Relaxed structures: MgMoO4

In MgMoO4, one Mo atom in 4 was replaced by Ti, Ag or Bi. All runs used one cell of 24 atoms, in which the atoms and the lattice relaxed.

Ti substituting for Mo in MgMoO4 (P2/c), 1 in 4, spin-polarized, relaxed in r2SCAN:
24
Lattice="-4.6684 0 -4.9654 4.6481 0 -4.9379 4.6583 -5.699 0.0138" pbc="T T T"
Mo 2.245 -3.871 -8.651
Mg -0.018 -0.971 -8.665
O 3.466 -4.959 -7.93
O 3.314 -2.212 -7.695
O 1.292 -3.452 -7.098
O 1.086 -0.687 -6.91
Mg 4.607 -4.715 -6.212
Mo 2.316 -1.757 -6.183
O -1.08 -0.705 -5.471
O 3.546 -0.687 -5.456
O -1.312 -3.478 -5.256
O 3.34 -3.452 -5.268
O 1.319 -2.212 -4.67
O 5.986 -2.208 -4.558
O 1.167 -4.959 -4.436
O 5.765 -4.986 -4.442
Mo 2.388 -3.871 -3.715
Mg -0.008 -1.008 -3.714
O 3.536 -4.986 -2.957
O 3.315 -2.208 -2.842
O 1.297 -3.478 -2.171
O 1.065 -0.705 -1.956
Mg 4.695 -4.715 -1.188
Ti 2.327 -2.105 -1.231

Ti substituting for Mo in MgMoO4 (P2/c), 1 in 4, spin-polarized, relaxed in PBEsol:
24
Lattice="-4.6528 0 -4.9328 4.667 0 -4.9378 4.6599 -5.6886 -0.0025" pbc="T T T"
Mo 2.356 -3.878 -8.664
Mg 0.012 -0.955 -8.637
O 3.538 -4.969 -7.897
O 3.34 -2.228 -7.711
O 1.337 -3.442 -7.09
O 1.121 -0.704 -6.882
Mg 4.619 -4.733 -6.152
Mo 2.339 -1.803 -6.17
O 3.556 -0.704 -5.458
O -1.08 -0.728 -5.421
O 3.341 -3.442 -5.251
O -1.304 -3.481 -5.243
O 1.338 -2.228 -4.63
O 6.014 -2.193 -4.541
O 1.14 -4.969 -4.443
O 5.793 -4.965 -4.441
Mo 2.322 -3.878 -3.677
Mg 0.005 -0.986 -3.701
O 3.538 -4.965 -2.967
O 3.317 -2.193 -2.867
O 1.315 -3.481 -2.16
O 1.091 -0.728 -1.982
Mg 4.712 -4.733 -1.256
Ti 2.332 -1.875 -1.235

Ti substituting for Mo in MgMoO4 (P2/c), 1 in 4, spin-polarized, relaxed in r2SCAN+D3(BJ)-ATM:
24
Lattice="-4.656 0 -4.9571 4.6334 0 -4.9274 4.6447 -5.6846 0.0148" pbc="T T T"
Mo 2.237 -3.863 -8.634
Mg -0.02 -0.964 -8.649
O 3.455 -4.952 -7.912
O 3.306 -2.209 -7.682
O 1.284 -3.442 -7.083
O 1.08 -0.683 -6.897
Mg 4.591 -4.704 -6.198
Mo 2.308 -1.753 -6.17
O -1.08 -0.701 -5.458
O 3.537 -0.683 -5.443
O 3.332 -3.442 -5.258
O -1.305 -3.468 -5.247
O 1.31 -2.209 -4.659
O 5.965 -2.202 -4.546
O 1.162 -4.952 -4.429
O 5.746 -4.977 -4.436
Mo 2.379 -3.863 -3.707
Mg -0.008 -1.002 -3.707
O 3.526 -4.977 -2.948
O 3.308 -2.202 -2.837
O 1.289 -3.468 -2.167
O 1.063 -0.701 -1.955
Mg 4.681 -4.704 -1.185
Ti 2.32 -2.096 -1.228

Ag substituting for Mo in MgMoO4 (P2/c), 1 in 4, spin-polarized, relaxed in r2SCAN:
24
Lattice="-4.6244 0 -4.9552 4.6963 0 -5.0152 4.6603 -5.6593 -0.03" pbc="T T T"
Mo 2.272 -3.865 -8.708
Mg 0.063 -0.902 -8.724
O 3.564 -4.91 -8.035
O 3.383 -2.222 -7.717
O 1.323 -3.44 -7.187
O 1.173 -0.648 -7.005
Mg 4.665 -4.71 -6.298
Mo 2.375 -1.713 -6.247
O 3.577 -0.648 -5.488
O -1.083 -0.663 -5.411
O 3.428 -3.44 -5.306
O -1.266 -3.427 -5.241
O 1.367 -2.222 -4.776
O 5.794 -4.99 -4.55
O 6.011 -2.222 -4.577
O 1.187 -4.91 -4.458
Mo 2.478 -3.865 -3.785
Mg 0.027 -1.106 -3.739
O 3.581 -4.99 -2.987
O 3.363 -2.222 -2.961
O 1.32 -3.427 -2.237
O 1.136 -0.663 -2.067
Ag 2.339 -1.995 -1.261
Mg 4.71 -4.71 -1.239

Ag substituting for Mo in MgMoO4 (P2/c), 1 in 4, spin-polarized, relaxed in PBEsol:
24
Lattice="-4.616 0 -4.9447 4.7007 0 -5.0166 4.6583 -5.652 -0.036" pbc="T T T"
Mo 2.288 -3.855 -8.708
Mg 0.074 -0.907 -8.716
O 3.578 -4.907 -8.04
O 3.392 -2.229 -7.721
O 1.334 -3.422 -7.182
O 1.182 -0.652 -6.996
Mg 4.666 -4.704 -6.296
Mo 2.382 -1.728 -6.244
O 3.582 -0.652 -5.492
O -1.073 -0.658 -5.41
O 3.43 -3.422 -5.306
O -1.261 -3.42 -5.231
O 1.372 -2.229 -4.767
O 5.79 -4.984 -4.55
O 6.026 -2.219 -4.581
O 1.186 -4.907 -4.447
Mo 2.476 -3.855 -3.78
Mg 0.032 -1.103 -3.735
O 3.59 -4.984 -2.993
O 3.354 -2.219 -2.962
O 1.325 -3.42 -2.24
O 1.137 -0.658 -2.061
Ag 2.34 -1.985 -1.263
Mg 4.714 -4.704 -1.247

Ag substituting for Mo in MgMoO4 (P2/c), 1 in 4, spin-polarized, relaxed in r2SCAN+D3(BJ)-ATM:
24
Lattice="-4.6138 0 -4.9475 4.682 0 -5.0041 4.6479 -5.6439 -0.0283" pbc="T T T"
Mo 2.263 -3.856 -8.691
Mg 0.06 -0.898 -8.708
O 3.552 -4.901 -8.016
O 3.375 -2.218 -7.704
O 1.314 -3.429 -7.171
O 1.166 -0.644 -6.993
Mg 4.651 -4.698 -6.285
Mo 2.367 -1.709 -6.234
O 3.567 -0.644 -5.475
O -1.083 -0.657 -5.4
O 3.42 -3.429 -5.296
O -1.262 -3.417 -5.232
O 1.359 -2.218 -4.764
O 5.991 -2.216 -4.566
O 5.775 -4.981 -4.542
O 1.181 -4.901 -4.452
Mo 2.47 -3.856 -3.777
Mg 0.026 -1.099 -3.732
O 3.572 -4.981 -2.979
O 3.356 -2.216 -2.954
O 1.313 -3.417 -2.231
O 1.134 -0.657 -2.063
Ag 2.332 -1.988 -1.258
Mg 4.696 -4.698 -1.235

Bi substituting for Mo in MgMoO4 (P2/c), 1 in 4, spin-polarized, relaxed in r2SCAN:
24
Lattice="-4.7252 0 -5.0019 4.7091 0 -4.9776 4.7172 -5.746 0.0121" pbc="T T T"
Mo 2.289 -3.966 -8.659
Mg -0.014 -0.956 -8.732
O 3.532 -5.046 -7.955
O 3.352 -2.254 -7.732
O 1.316 -3.495 -7.15
O 1.152 -0.693 -6.991
Mg 4.713 -4.76 -6.245
Mo 2.349 -1.762 -6.231
O 3.545 -0.693 -5.471
O -1.009 -0.598 -5.421
O 3.381 -3.495 -5.312
O -1.32 -3.526 -5.214
O 1.345 -2.254 -4.73
O 1.165 -5.046 -4.507
O 5.876 -5.025 -4.485
O 6.008 -2.274 -4.503
Mo 2.408 -3.966 -3.804
Mg -0.006 -1.053 -3.742
O 3.546 -5.025 -2.976
O 3.415 -2.274 -2.958
O 1.308 -3.526 -2.271
O 0.997 -0.598 -2.064
Mg 4.709 -4.76 -1.215
Bi 2.357 -1.907 -1.241

Bi substituting for Mo in MgMoO4 (P2/c), 1 in 4, spin-polarized, relaxed in PBEsol:
24
Lattice="-4.7173 0 -4.9867 4.7319 0 -4.9914 4.7246 -5.7375 -0.0024" pbc="T T T"
Mo 2.324 -3.955 -8.667
Mg 0.013 -0.95 -8.731
O 3.57 -5.041 -7.971
O 3.376 -2.261 -7.751
O 1.348 -3.484 -7.149
O 1.18 -0.699 -6.993
Mg 4.737 -4.756 -6.256
Mo 2.371 -1.777 -6.237
O 3.563 -0.699 -5.482
O -0.988 -0.593 -5.415
O 3.395 -3.484 -5.326
O -1.311 -3.519 -5.205
O 1.367 -2.261 -4.724
O 1.172 -5.041 -4.504
O 5.893 -5.012 -4.503
O 6.038 -2.275 -4.503
Mo 2.418 -3.955 -3.808
Mg 0.005 -1.057 -3.742
O 3.567 -5.012 -2.986
O 3.423 -2.275 -2.986
O 1.322 -3.519 -2.279
O 0.999 -0.593 -2.068
Mg 4.723 -4.756 -1.233
Bi 2.364 -1.876 -1.248

Bi substituting for Mo in MgMoO4 (P2/c), 1 in 4, spin-polarized, relaxed in r2SCAN+D3(BJ)-ATM:
24
Lattice="-4.7137 0 -4.9932 4.695 0 -4.9664 4.7044 -5.7292 0.0134" pbc="T T T"
Mg -0.016 -0.951 -8.715
Mo 2.279 -3.956 -8.64
O 3.521 -5.035 -7.936
O 3.343 -2.248 -7.718
O 1.307 -3.482 -7.133
O 1.145 -0.688 -6.979
Mg 4.7 -4.746 -6.232
Mo 2.34 -1.756 -6.218
O 3.536 -0.688 -5.457
O -1.01 -0.592 -5.408
O 3.374 -3.482 -5.303
O -1.316 -3.514 -5.203
O 1.337 -2.248 -4.718
O 1.16 -5.035 -4.5
O 5.857 -5.016 -4.477
O 5.986 -2.27 -4.492
Mo 2.402 -3.956 -3.796
Mg -0.007 -1.048 -3.735
O 3.537 -5.016 -2.966
O 3.408 -2.27 -2.951
O 1.301 -3.514 -2.266
O 0.996 -0.592 -2.062
Mg 4.695 -4.746 -1.21
Bi 2.35 -1.9 -1.238
